Relaxed structures: Im-3 IrP3(100) on Fm-3m NaBr(100)

1 cell of IrP3(100) on 4 of NaBr(100), with [010] along [011]; the film is strained by +3.9% and +3.9% in the plane and −1.9% along its normal. The learned potential PET-MAD placed the film on the substrate, for up to three pairs of terminations. DFT then relaxed up to 6 Å on each side of the interface, with the rest of the substrate held and the rest of the film rigid, and the same atoms of each slab alone.

The interface (28 Br, 24 Ir, 28 Na and 72 P atoms), relaxed in r2SCAN+rVV10:
152
Lattice="8.3299 0 0 0 8.3299 0 0 0 57.6" pbc="T T F"
Br 2.084 2.077 6.82
Br 6.249 2.077 6.82
Br 2.084 6.242 6.82
Br 6.249 6.242 6.82
Na 0.003 4.162 6.949
Na 4.168 4.162 6.949
Na 0.003 8.327 6.949
Na 4.168 8.327 6.949
Na 2.091 2.085 9.811
Na 6.256 2.085 9.811
Br 0 4.162 9.848
Br 4.165 4.162 9.848
Na 2.091 6.25 9.811
Na 6.256 6.25 9.811
Br 0 8.327 9.848
Br 4.165 8.327 9.848
Na 0 0 12.781
Na 4.165 0 12.781
Br 2.083 2.083 12.781
Br 6.247 2.083 12.781
Na 0 4.165 12.781
Na 4.165 4.165 12.781
Br 2.083 6.247 12.781
Br 6.247 6.247 12.781
Br 0 0 15.726
Br 4.165 0 15.726
Na 2.083 2.083 15.726
Na 6.247 2.083 15.726
Br 0 4.165 15.726
Br 4.165 4.165 15.726
Na 2.083 6.247 15.726
Na 6.247 6.247 15.726
Na 0 0 18.671
Na 4.165 0 18.671
Br 2.083 2.083 18.671
Br 6.247 2.083 18.671
Na 0 4.165 18.671
Na 4.165 4.165 18.671
Br 2.083 6.247 18.671
Br 6.247 6.247 18.671
Na 6.238 2.06 21.56
Br 0.002 4.154 21.623
Br 4.143 4.154 21.619
Br 0.021 8.319 21.603
Br 4.123 8.32 21.604
Na 2.071 2.078 21.678
Na 2.071 6.233 21.659
Na 6.237 6.254 21.657
Br 6.232 1.97 24.393
Na 4.156 4.175 24.521
Na 8.296 4.173 24.532
Na 4.131 8.3 24.523
Na 8.327 8.298 24.52
Br 6.228 6.282 24.601
Br 2.063 6.23 24.672
Br 2.062 2.057 24.889
P 5.16 3.697 27.296
P 7.207 3.693 27.294
P 2.018 7.75 28.421
P 2.018 1.659 28.492
P 5.142 0.513 28.833
P 7.221 0.514 28.832
Ir 4.107 2.596 29.164
Ir 8.259 2.594 29.163
Ir 4.048 6.822 29.267
Ir 8.316 6.824 29.266
P 0.876 4.695 29.925
P 3.156 4.695 29.925
P 6.182 5.829 29.91
P 6.183 3.5 29.956
P 0.837 1.647 31.125
P 3.198 1.647 31.124
P 0.837 7.688 31.134
P 3.194 7.688 31.135
P 6.182 3.462 32.221
P 6.181 5.865 32.188
P 0.864 4.66 32.289
P 3.171 4.663 32.288
Ir 4.097 2.583 33.078
Ir 8.267 2.582 33.08
Ir 8.262 6.746 33.078
Ir 4.1 6.751 33.079
P 5.027 0.503 33.869
P 7.336 0.496 33.868
P 2.024 1.715 33.927
P 2.009 7.607 33.927
P 4.971 3.534 35.047
P 7.373 3.514 35.044
P 4.988 5.816 35.044
P 7.394 5.796 35.044
P 5.027 0.5 36.227
P 7.337 0.498 36.229
P 2.023 1.724 36.168
P 2.01 7.611 36.166
Ir 4.097 2.581 37.012
Ir 8.265 2.587 37.012
Ir 4.102 6.747 37.014
Ir 8.262 6.747 37.012
P 0.862 4.668 37.803
P 3.171 4.661 37.801
P 6.174 3.442 37.861
P 6.189 5.88 37.861
P 3.229 1.631 38.978
P 0.823 1.651 38.978
P 0.806 7.699 38.981
P 3.209 7.679 38.977
P 6.175 3.446 40.099
P 6.188 5.889 40.102
P 0.862 4.665 40.16
P 3.172 4.663 40.162
Ir 4.097 2.583 40.945
Ir 8.267 2.582 40.947
Ir 8.262 6.746 40.946
Ir 4.1 6.751 40.946
P 5.027 0.503 41.737
P 7.336 0.496 41.735
P 2.024 1.715 41.794
P 2.009 7.607 41.794
P 4.971 3.534 42.914
P 7.373 3.514 42.911
P 4.988 5.816 42.911
P 7.394 5.796 42.912
P 2.023 1.724 44.035
P 2.01 7.611 44.033
P 5.027 0.5 44.094
P 7.337 0.498 44.096
Ir 4.097 2.581 44.879
Ir 8.265 2.587 44.88
Ir 4.102 6.747 44.881
Ir 8.262 6.747 44.879
P 0.867 4.669 45.684
P 3.17 4.669 45.684
P 6.182 5.871 45.738
P 6.183 3.462 45.772
P 0.827 1.627 46.796
P 3.201 1.623 46.795
P 0.831 7.661 46.82
P 3.191 7.659 46.819
P 6.183 5.85 47.996
P 6.182 3.504 48.063
P 0.879 4.648 48.052
P 3.151 4.648 48.051
Ir 4.058 2.498 48.653
Ir 8.305 2.499 48.657
Ir 4.11 6.774 48.775
Ir 8.25 6.777 48.781
P 5.143 0.503 49.066
P 7.219 0.507 49.071
P 2.017 1.569 49.405
P 2.016 7.742 49.448
P 5.174 5.907 50.787
P 7.182 5.914 50.79

The strained slab of Im-3 IrP3(100) alone (24 Ir and 72 P atoms), relaxed in r2SCAN+rVV10:
96
Lattice="8.3299 0 0 0 8.3299 0 0 0 38.4" pbc="T T F"
P 5.17 3.562 7.401
P 7.192 3.56 7.403
P 2.017 1.647 8.74
P 2.016 7.737 8.65
P 5.142 0.511 9.07
P 7.221 0.51 9.071
Ir 4.1 2.586 9.38
Ir 8.264 2.586 9.38
Ir 4.046 6.826 9.497
Ir 8.317 6.825 9.496
P 0.877 4.692 10.138
P 3.158 4.693 10.137
P 6.181 5.83 10.124
P 6.182 3.496 10.153
P 0.836 1.654 11.343
P 3.199 1.654 11.341
P 0.839 7.692 11.358
P 3.192 7.692 11.359
P 6.182 3.462 12.426
P 6.18 5.864 12.4
P 0.864 4.662 12.503
P 3.17 4.664 12.503
Ir 4.096 2.585 13.295
Ir 8.266 2.584 13.297
Ir 8.261 6.748 13.295
Ir 4.1 6.754 13.296
P 5.026 0.505 14.086
P 7.335 0.499 14.085
P 2.024 1.717 14.144
P 2.008 7.609 14.144
P 4.97 3.536 15.264
P 7.373 3.516 15.261
P 4.988 5.818 15.261
P 7.394 5.798 15.261
P 5.026 0.502 16.444
P 7.337 0.5 16.446
P 2.022 1.726 16.385
P 2.009 7.613 16.383
Ir 4.096 2.583 17.229
Ir 8.265 2.589 17.23
Ir 4.101 6.749 17.231
Ir 8.261 6.75 17.229
P 0.862 4.67 18.02
P 3.17 4.664 18.018
P 6.173 3.444 18.078
P 6.189 5.882 18.078
P 3.229 1.633 19.195
P 0.823 1.653 19.195
P 0.805 7.701 19.198
P 3.208 7.681 19.195
P 6.174 3.448 20.316
P 6.187 5.891 20.319
P 0.861 4.667 20.378
P 3.171 4.665 20.379
Ir 4.096 2.585 21.162
Ir 8.266 2.584 21.164
Ir 8.261 6.748 21.163
Ir 4.1 6.754 21.163
P 5.026 0.505 21.954
P 7.335 0.499 21.952
P 2.024 1.717 22.012
P 2.008 7.609 22.011
P 4.97 3.536 23.131
P 7.373 3.516 23.128
P 4.988 5.818 23.128
P 7.394 5.798 23.129
P 5.026 0.502 24.311
P 7.337 0.5 24.313
P 2.022 1.726 24.252
P 2.009 7.613 24.25
Ir 4.096 2.583 25.096
Ir 8.265 2.589 25.097
Ir 4.101 6.749 25.098
Ir 8.261 6.75 25.096
P 0.866 4.671 25.901
P 3.169 4.671 25.901
P 6.182 3.465 25.989
P 6.181 5.873 25.955
P 0.826 1.629 27.014
P 3.201 1.625 27.012
P 0.831 7.664 27.037
P 3.191 7.661 27.036
P 6.182 5.852 28.213
P 6.181 3.506 28.28
P 0.879 4.65 28.269
P 3.151 4.65 28.268
Ir 4.058 2.5 28.87
Ir 8.305 2.501 28.874
Ir 4.109 6.776 28.992
Ir 8.249 6.78 28.998
P 5.142 0.505 29.283
P 7.219 0.51 29.288
P 2.017 1.571 29.622
P 2.015 7.744 29.665
P 5.173 5.909 31.004
P 7.182 5.916 31.007
